Relaxed structures from a DFT study of Ca on In's site in InAl7N8 (Cm)

They can include metastable forms and reference structures, such as a clean host or a free molecule. Learned potentials proposed many of the starting structures, and made any amorphous part.

A periodic cell (Al28CaIn3N32, charge +1, net moment 2 μB), relaxed in HSE06:
64
Lattice="-5.0701 6.3149 5.4776 5.0701 6.3149 -5.4776 -5.1002 6.3149 -5.4806" pbc="T T T"
Al 0.016 11.059 -8.116
N -0.733 9.491 -7.439
Al -2.627 9.485 -7.288
Al -2.512 12.645 -7.3
N -0.589 12.642 -7.286
Al -2.603 15.786 -7.314
N 1.966 6.315 -5.455
In 0.003 9.46 -5.481
N 2.098 9.479 -5.473
In -5.076 12.619 -5.482
N -2.972 12.637 -5.466
Al -5.062 15.722 -5.484
N -3.151 15.789 -5.456
Al -0.063 6.321 -5.436
Al -5.114 9.455 -5.415
N -3.158 9.479 -5.449
N -0.671 7.794 -4.463
Al -2.572 7.874 -4.531
Al 2.573 7.92 -4.507
N -5.744 8.001 -4.467
N -5.751 10.954 -4.473
Al -2.555 11.05 -4.525
N -0.668 11.163 -4.473
Al -2.544 14.21 -4.521
N -5.752 14.327 -4.476
N -5.808 17.097 -4.367
Al 0.027 11.004 -2.772
N -3.167 4.728 -2.711
Al -0.025 4.765 -2.703
N 1.888 4.764 -2.691
Al -5.098 7.921 -2.75
N -3.178 7.919 -2.706
Al -0.015 7.869 -2.728
N 1.894 7.881 -2.708
Al -5.113 11.025 -2.733
N -3.199 11.029 -2.719
Al -5.11 14.241 -2.73
N -3.202 14.25 -2.722
N -0.785 12.635 -2.157
N -5.797 9.475 -1.951
N -0.715 6.327 -1.944
Al -2.723 12.638 -1.855
Al -2.493 3.164 -1.818
N -0.574 3.163 -1.802
Al -2.602 6.333 -1.82
Al -2.514 9.474 -1.825
N -0.576 9.487 -1.809
Al -7.57 12.632 -1.804
N -5.637 12.638 -1.825
Ca -0.085 12.543 -0.063
Al -5.092 6.323 0.04
N -3.149 6.319 0.034
In -5.084 9.472 -0.019
N -2.978 9.472 0.013
N -8.033 12.62 0
Al -2.522 4.739 0.948
Al -7.596 11.075 0.946
N -5.734 7.785 1.023
Al -2.534 7.894 0.951
Al -2.633 11.039 0.98
N -5.709 11.151 1.023
Al -5.042 7.96 2.73
N -3.161 4.757 2.766
N -3.154 7.885 2.77

A periodic cell (Al28CaIn3N32, charge +3), relaxed in HSE06:
64
Lattice="-5.0701 6.3149 5.4776 5.0701 6.3149 -5.4776 -5.1002 6.3149 -5.4806" pbc="T T T"
N -1.035 11.907 -9.552
N -1.077 13.176 -9.497
Al 0.026 11.104 -8.03
N -0.705 9.499 -7.476
Al -2.579 9.441 -7.366
Al -2.59 15.762 -7.368
Al -2.518 12.593 -7.223
N -0.58 12.585 -7.069
N -3.158 9.426 -5.471
In 0.029 9.486 -5.498
N -3.146 15.779 -5.488
N 2.176 9.383 -5.445
N -3.029 12.594 -5.427
In -5.128 12.727 -5.447
Al 2.259 7.748 -4.535
Al -2.448 7.846 -4.49
N -0.602 7.791 -4.482
N -5.737 10.953 -4.5
Al -2.495 11.05 -4.479
Al -2.536 14.184 -4.521
N -5.754 14.45 -4.468
N -0.634 11.117 -4.43
Al -0.036 4.767 -2.797
Al -5.067 11.008 -2.759
N -3.18 4.701 -2.715
N 1.885 4.741 -2.698
Al -0.018 7.839 -2.734
N 1.892 7.82 -2.679
N -3.184 7.869 -2.719
N -3.175 10.997 -2.722
Al -0.002 11.089 -2.679
Al -5.065 14.238 -2.732
N -3.169 14.222 -2.733
Al -5.055 7.763 -2.528
N -5.78 9.398 -2.071
N -0.726 12.641 -1.975
N -0.705 6.287 -1.944
Al -7.568 12.579 -1.861
N -5.677 12.617 -1.921
Al -2.595 12.609 -1.853
Al -2.496 3.116 -1.826
N -0.555 3.137 -1.839
Al -2.584 6.283 -1.803
N -0.582 9.447 -1.843
Al -2.504 9.469 -1.829
Ca 0.264 0.909 -0.299
Al 0.206 3.669 -0.253
Al 0.127 9.277 -0.168
In -5.078 9.47 -0.082
Al -5.239 12.609 -0.058
N -3.33 12.6 -0.071
N -2.94 9.504 0.014
N -7.964 12.627 -0.009
N -3.099 6.303 0.055
Al -5.048 6.284 0.15
N -5.741 7.809 0.944
Al -7.631 11.065 0.928
Al -2.77 11.126 0.908
Al -2.522 4.693 0.961
Al -2.542 7.916 0.966
N -5.745 11.121 0.967
Al -5.112 7.855 2.63
N -3.154 4.713 2.749
N -3.195 7.855 2.77

A periodic cell (Al28CaIn3N32, charge +2, net moment 3 μB), relaxed in HSE06:
64
Lattice="-5.0701 6.3149 5.4776 5.0701 6.3149 -5.4776 -5.1002 6.3149 -5.4806" pbc="T T T"
Al -0.013 11.036 -8.158
N -0.736 9.475 -7.431
Al -2.617 9.484 -7.305
Al -2.518 12.63 -7.303
N -0.592 12.63 -7.291
Al -2.616 15.775 -7.305
N -2.87 6.315 -5.461
N 1.977 6.315 -5.456
Al -5.089 9.513 -5.468
N -3.161 9.48 -5.454
In -0.009 9.472 -5.491
N 2.093 9.471 -5.463
In -5.083 12.63 -5.485
N -2.982 12.63 -5.472
Al -5.089 15.746 -5.469
N -3.161 15.779 -5.454
Al -0.022 6.315 -5.442
Al -0.029 12.63 -5.437
N -0.667 7.779 -4.473
Al -2.542 7.95 -4.485
Al 2.506 7.911 -4.505
N -5.76 10.942 -4.467
Al -2.554 11.062 -4.523
N -0.672 11.162 -4.464
Al -2.554 14.197 -4.523
N -5.76 14.318 -4.467
N -5.762 8.089 -4.429
N -5.763 17.168 -4.427
Al 0.018 10.992 -2.763
N -3.181 4.714 -2.699
Al -0.023 4.77 -2.717
N 1.889 4.757 -2.71
Al -5.083 7.909 -2.682
N -3.181 7.915 -2.699
Al -0.023 7.86 -2.717
N 1.889 7.873 -2.711
Al -5.107 11.016 -2.727
N -3.2 11.025 -2.718
Al -5.107 14.243 -2.727
N -3.2 14.235 -2.718
N -0.771 12.63 -2.137
N -5.806 9.469 -1.953
N -0.722 6.315 -1.947
Al -7.555 12.63 -1.884
Al -2.703 12.63 -1.857
Al -2.505 3.151 -1.814
N -0.579 3.161 -1.813
Al -2.603 6.315 -1.813
Al -2.505 9.479 -1.814
N -0.579 9.469 -1.814
N -5.648 12.63 -1.813
Ca -0.065 12.629 -0.056
N -3.155 6.315 0.034
In -5.079 9.473 -0.013
N -2.977 9.474 0.015
Al -2.538 4.736 0.947
Al -2.539 7.894 0.947
N -5.742 7.783 1.014
Al -7.612 10.995 0.992
Al -2.565 11.034 0.973
N -5.737 11.166 1.004
Al -5.052 7.953 2.715
N -3.165 4.751 2.773
N -3.165 7.879 2.773

A periodic cell (Al28CaIn3N32, net moment 1 μB), relaxed in DD-RSH-CAM:
64
Lattice="-5.0701 6.3149 5.4776 5.0701 6.3149 -5.4776 -5.1002 6.3149 -5.4806" pbc="T T T"
Al -0.032 11.007 -8.216
N -0.73 9.455 -7.43
Al -2.613 9.464 -7.322
Al -2.515 12.623 -7.303
N -0.59 12.624 -7.299
Al -2.635 15.793 -7.3
N -2.927 6.326 -5.472
N 1.949 6.319 -5.451
Al -5.072 9.549 -5.496
N -3.154 9.471 -5.457
In -0.01 9.48 -5.494
N 2.097 9.477 -5.474
In -5.079 12.643 -5.49
N -2.974 12.627 -5.472
N -3.159 15.788 -5.453
Al -0.056 6.315 -5.447
Al -0.031 12.626 -5.434
Al -5.122 15.802 -5.427
N -0.633 7.795 -4.455
Al -2.513 7.872 -4.533
Al 2.426 7.909 -4.51
N -5.751 10.941 -4.478
Al -2.531 11.058 -4.521
N -0.66 11.153 -4.48
Al -2.538 14.212 -4.53
N -5.75 14.306 -4.473
N -5.823 8.191 -4.355
N -5.759 17.218 -4.441
N -3.18 4.711 -2.711
Al -0.011 4.757 -2.732
N 1.9 4.752 -2.71
N -3.174 7.905 -2.714
Al -0.027 7.88 -2.705
N 1.887 7.873 -2.697
Al -5.099 11.035 -2.731
N -3.191 11.025 -2.722
Al -0.024 11.088 -2.723
Al -5.103 14.222 -2.731
N -3.19 14.232 -2.725
Al -5.063 7.912 -2.629
N -0.714 6.308 -1.956
N -5.806 9.477 -1.963
N -0.74 12.634 -2.028
Al -2.587 12.632 -1.855
Al -2.502 3.151 -1.832
N -0.575 3.152 -1.821
Al -2.601 6.299 -1.827
Al -2.49 9.479 -1.824
N -0.578 9.475 -1.814
Al -7.59 12.632 -1.811
N -5.654 12.623 -1.832
Ca -0.053 0.091 0.031
N -3.147 6.311 0.025
In -5.067 9.487 -0.003
N -2.966 9.469 -0.002
Al -7.619 11.073 0.942
Al -2.537 4.735 0.957
N -5.731 7.797 0.98
Al -2.526 7.895 0.95
Al -2.502 11.032 0.96
N -5.727 11.158 1.014
Al -5.092 7.852 2.729
N -3.167 4.751 2.761
N -3.17 7.877 2.753

A periodic cell (Al28CaIn3N32, charge -1), relaxed in DD-RSH-CAM:
64
Lattice="-5.0701 6.3149 5.4776 5.0701 6.3149 -5.4776 -5.1002 6.3149 -5.4806" pbc="T T T"
Al -0.046 11.011 -8.208
N -0.738 9.449 -7.419
Al -2.627 9.464 -7.301
Al -2.512 12.63 -7.305
N -0.595 12.629 -7.301
Al -2.626 15.796 -7.3
N -2.878 6.315 -5.474
In 0.005 9.462 -5.485
N 2.103 9.483 -5.476
In -5.081 12.63 -5.492
N -2.975 12.629 -5.472
Al -0.043 12.63 -5.45
Al -0.048 6.315 -5.43
N 1.939 6.315 -5.45
Al -5.136 9.473 -5.421
N -3.17 9.47 -5.449
Al -5.136 15.786 -5.42
N -3.169 15.79 -5.448
Al -2.533 7.877 -4.528
Al 2.555 7.911 -4.514
N -5.756 10.965 -4.47
Al -2.543 11.048 -4.528
N -0.667 11.148 -4.499
Al -2.544 14.211 -4.528
N -5.757 14.294 -4.47
N -0.648 7.795 -4.45
N -5.781 8.074 -4.422
N -5.781 17.185 -4.423
N -3.187 4.718 -2.71
Al -0.014 4.751 -2.715
N 1.897 4.752 -2.698
Al -5.117 7.933 -2.73
N -3.188 7.912 -2.711
Al -0.015 7.879 -2.715
N 1.896 7.879 -2.698
Al -5.105 11.036 -2.73
N -3.195 11.023 -2.724
Al -0.037 11.085 -2.745
Al -5.104 14.224 -2.731
N -3.194 14.237 -2.724
N -0.76 12.63 -2.064
N -0.719 6.315 -1.958
N -5.808 9.496 -1.942
Al -2.501 3.157 -1.826
N -0.581 3.154 -1.815
Al -2.613 6.315 -1.83
Al -2.5 9.473 -1.827
N -0.581 9.476 -1.814
Al -7.572 12.629 -1.812
N -5.646 12.63 -1.825
Al -2.596 12.63 -1.848
N -3.158 6.315 0.024
In -5.064 9.483 -0.008
N -2.967 9.462 0.001
Ca -0.006 12.63 -0.017
Al -7.604 11.068 0.95
Al -2.532 4.738 0.954
N -5.738 7.797 0.98
Al -2.533 7.892 0.954
Al -2.515 11.033 0.963
N -5.719 11.15 1.028
Al -5.106 7.859 2.733
N -3.176 4.757 2.761
N -3.175 7.873 2.761

A periodic cell (Al28CaIn3N32, net moment 1 μB), relaxed in DD-RSH-CAM:
64
Lattice="-5.0701 6.3149 5.4776 5.0701 6.3149 -5.4776 -5.1002 6.3149 -5.4806" pbc="T T T"
Al -0.038 11.03 -8.216
N -0.733 9.469 -7.42
Al -2.614 9.482 -7.292
Al -2.508 12.63 -7.301
N -0.591 12.63 -7.286
Al -2.614 15.778 -7.292
N -2.92 6.315 -5.479
N 1.948 6.315 -5.456
In 0.002 9.462 -5.488
N 2.101 9.48 -5.469
In -5.078 12.63 -5.486
N -2.971 12.63 -5.466
Al -0.059 6.315 -5.423
Al -5.123 9.47 -5.41
N -3.161 9.476 -5.445
Al -0.031 12.63 -5.446
Al -5.123 15.79 -5.41
N -3.161 15.783 -5.445
Al -2.546 7.872 -4.527
Al 2.564 7.913 -4.507
N -5.753 10.959 -4.47
Al -2.552 11.048 -4.526
N -0.668 11.161 -4.466
Al -2.552 14.211 -4.526
N -5.753 14.301 -4.47
N -0.654 7.797 -4.449
N -5.762 8.043 -4.443
N -5.762 17.216 -4.443
Al 0.018 10.987 -2.766
N -3.182 4.718 -2.708
Al -0.014 4.763 -2.713
N 1.897 4.755 -2.701
Al -5.108 7.915 -2.738
N -3.182 7.912 -2.708
Al -0.014 7.866 -2.713
N 1.897 7.875 -2.701
Al -5.118 11.021 -2.731
N -3.204 11.019 -2.721
Al -5.118 14.239 -2.731
N -3.204 14.24 -2.721
N -0.803 12.63 -2.18
N -0.72 6.315 -1.949
N -5.803 9.476 -1.943
Al -2.507 3.165 -1.821
N -0.58 3.156 -1.804
Al -2.612 6.315 -1.827
Al -2.507 9.464 -1.821
N -0.58 9.473 -1.805
Al -7.558 12.63 -1.803
N -5.635 12.63 -1.824
Al -2.737 12.63 -1.849
Ca -0.046 12.63 -0.106
N -3.153 6.315 0.034
In -5.068 9.482 -0.01
N -2.969 9.465 0.009
Al -2.524 4.737 0.951
N -5.738 7.784 1.011
Al -2.524 7.893 0.951
Al -2.506 11.032 0.97
Al -7.616 11.073 0.95
N -5.724 11.148 1.029
Al -5.052 7.958 2.712
N -3.164 4.751 2.771
N -3.164 7.879 2.771

A periodic cell (Al28CaIn3N32, charge +1, net moment 2 μB), relaxed in DD-RSH-CAM:
64
Lattice="-5.0701 6.3149 5.4776 5.0701 6.3149 -5.4776 -5.1002 6.3149 -5.4806" pbc="T T T"
Al 0.013 11.052 -8.118
N -0.732 9.489 -7.439
Al -2.623 9.487 -7.29
Al -2.514 12.641 -7.296
N -0.59 12.639 -7.29
Al -2.605 15.785 -7.313
N 1.974 6.315 -5.456
In -0.001 9.458 -5.481
N 2.099 9.483 -5.474
In -5.079 12.617 -5.481
N -2.974 12.635 -5.464
Al -5.065 15.716 -5.481
N -3.152 15.79 -5.455
Al -0.06 6.321 -5.433
Al -5.113 9.465 -5.418
N -3.157 9.476 -5.448
Al -0.026 12.635 -5.436
N -0.666 7.791 -4.459
Al -2.563 7.871 -4.53
Al 2.567 7.927 -4.507
N -5.748 8.017 -4.459
N -5.754 10.95 -4.468
Al -2.554 11.049 -4.526
N -0.668 11.162 -4.471
Al -2.544 14.208 -4.523
N -5.752 14.323 -4.475
N -5.805 17.106 -4.375
Al 0.028 11 -2.774
N -3.17 4.73 -2.712
Al -0.025 4.766 -2.705
N 1.889 4.763 -2.696
Al -5.098 7.926 -2.742
N -3.18 7.917 -2.707
Al -0.014 7.865 -2.726
N 1.897 7.88 -2.708
Al -5.113 11.027 -2.732
N -3.198 11.03 -2.719
Al -5.111 14.242 -2.732
N -3.201 14.247 -2.722
N -0.782 12.635 -2.154
N -5.801 9.479 -1.955
N -0.714 6.324 -1.945
Al -2.722 12.637 -1.857
Al -2.495 3.164 -1.819
N -0.576 3.16 -1.805
Al -2.599 6.332 -1.82
Al -2.515 9.472 -1.825
N -0.577 9.486 -1.808
Al -7.568 12.634 -1.803
N -5.637 12.64 -1.822
Ca -0.087 12.549 -0.062
N -3.15 6.32 0.034
In -5.088 9.47 -0.019
N -2.98 9.471 0.012
N -8.034 12.621 0
Al -7.593 11.077 0.946
Al -2.523 4.739 0.95
N -5.736 7.782 1.021
Al -2.531 7.896 0.951
Al -2.632 11.036 0.975
N -5.707 11.152 1.022
Al -5.042 7.962 2.721
N -3.162 4.757 2.769
N -3.155 7.887 2.77

A periodic cell (Al28CaIn3N32, charge +3), relaxed in DD-RSH-CAM:
64
Lattice="-5.0701 6.3149 5.4776 5.0701 6.3149 -5.4776 -5.1002 6.3149 -5.4806" pbc="T T T"
N -1.046 11.927 -9.539
N -1.077 13.176 -9.498
Al 0.023 11.11 -8.031
N -0.707 9.504 -7.482
Al -2.58 9.444 -7.368
Al -2.588 15.763 -7.371
Al -2.521 12.597 -7.222
N -0.577 12.587 -7.067
N -3.158 9.429 -5.472
In 0.023 9.487 -5.5
N -3.14 15.774 -5.489
N 2.171 9.381 -5.448
N -3.026 12.597 -5.425
Al 2.26 7.748 -4.536
Al -2.44 7.846 -4.493
N -0.597 7.793 -4.483
N -5.738 10.942 -4.5
Al -2.493 11.057 -4.476
Al -2.529 14.181 -4.517
N -5.749 14.444 -4.475
N -0.634 11.119 -4.429
Al -0.037 4.773 -2.791
Al -5.068 11.002 -2.76
N -3.182 4.707 -2.715
N 1.88 4.743 -2.696
Al -0.018 7.838 -2.736
N 1.89 7.824 -2.681
N -3.184 7.869 -2.723
N -3.177 10.995 -2.721
Al -0.003 11.089 -2.682
Al -5.067 14.242 -2.738
N -3.172 14.224 -2.732
Al -5.054 7.763 -2.529
N -5.778 9.395 -2.068
N -0.735 12.638 -1.984
N -0.709 6.292 -1.946
Al -7.565 12.582 -1.863
N -5.678 12.617 -1.924
Al -2.602 12.609 -1.855
Al -2.499 3.117 -1.825
N -0.56 3.14 -1.838
Al -2.582 6.288 -1.803
N -0.582 9.445 -1.843
Al -2.502 9.47 -1.826
Ca 0.263 0.89 -0.297
Al 0.205 3.658 -0.252
Al 0.138 9.262 -0.176
In -5.082 9.466 -0.076
Al -5.243 12.609 -0.056
N -3.334 12.6 -0.068
In -0.029 6.4 0.032
N -2.942 9.509 0.016
N -7.947 12.625 -0.009
N -3.097 6.302 0.057
Al -5.05 6.285 0.152
Al -7.624 11.063 0.927
Al -2.771 11.13 0.912
Al -2.523 4.686 0.961
N -5.737 7.806 0.952
Al -2.537 7.921 0.962
N -5.74 11.12 0.971
Al -5.115 7.853 2.637
N -3.153 4.715 2.749
N -3.194 7.859 2.766

A periodic cell (Al28CaIn3N32, charge +2, net moment 3 μB), relaxed in DD-RSH-CAM:
64
Lattice="-5.0701 6.3149 5.4776 5.0701 6.3149 -5.4776 -5.1002 6.3149 -5.4806" pbc="T T T"
Al -0.003 11.058 -8.112
N -0.741 9.489 -7.442
Al -2.627 9.49 -7.291
Al -2.519 12.643 -7.3
N -0.594 12.644 -7.284
Al -2.606 15.781 -7.315
N -2.85 6.312 -5.461
N 1.968 6.312 -5.456
In -0.003 9.465 -5.486
N 2.097 9.468 -5.464
In -5.089 12.621 -5.482
N -2.984 12.639 -5.471
Al -5.078 15.711 -5.488
N -3.161 15.788 -5.452
Al -0.025 6.319 -5.44
Al -5.123 9.469 -5.424
N -3.166 9.488 -5.446
Al -0.03 12.638 -5.433
N -0.683 7.777 -4.478
Al 2.579 7.91 -4.512
N -5.721 7.985 -4.481
Al -2.555 7.973 -4.474
N -5.761 10.949 -4.468
Al -2.556 11.069 -4.526
N -0.673 11.163 -4.47
Al -2.55 14.194 -4.518
N -5.764 14.328 -4.47
N -5.794 17.117 -4.383
Al 0.017 10.995 -2.777
N -3.181 4.724 -2.701
Al -0.027 4.773 -2.704
N 1.885 4.762 -2.701
Al -5.105 7.919 -2.739
N -3.185 7.927 -2.696
Al -0.015 7.861 -2.729
N 1.896 7.882 -2.721
Al -5.111 11.013 -2.736
N -3.201 11.033 -2.718
N -3.204 14.241 -2.715
Al -5.108 14.252 -2.733
N -0.777 12.634 -2.136
N -5.805 9.472 -1.957
N -0.72 6.327 -1.95
Al -7.542 12.634 -1.907
Al -2.716 12.634 -1.853
Al -2.499 3.153 -1.805
N -0.581 3.169 -1.808
Al -2.601 6.333 -1.816
Al -2.513 9.486 -1.812
N -0.579 9.479 -1.816
N -5.647 12.637 -1.815
Ca -0.03 12.549 -0.068
N -3.154 6.319 0.032
In -5.087 9.469 -0.023
N -2.981 9.477 0.017
Al -2.529 4.734 0.938
Al -2.541 7.899 0.944
N -5.743 7.787 1.025
Al -7.586 10.979 1.008
Al -2.62 11.039 0.977
N -5.729 11.168 1.009
Al -5.056 7.967 2.725
N -3.169 4.759 2.771
N -3.166 7.883 2.776
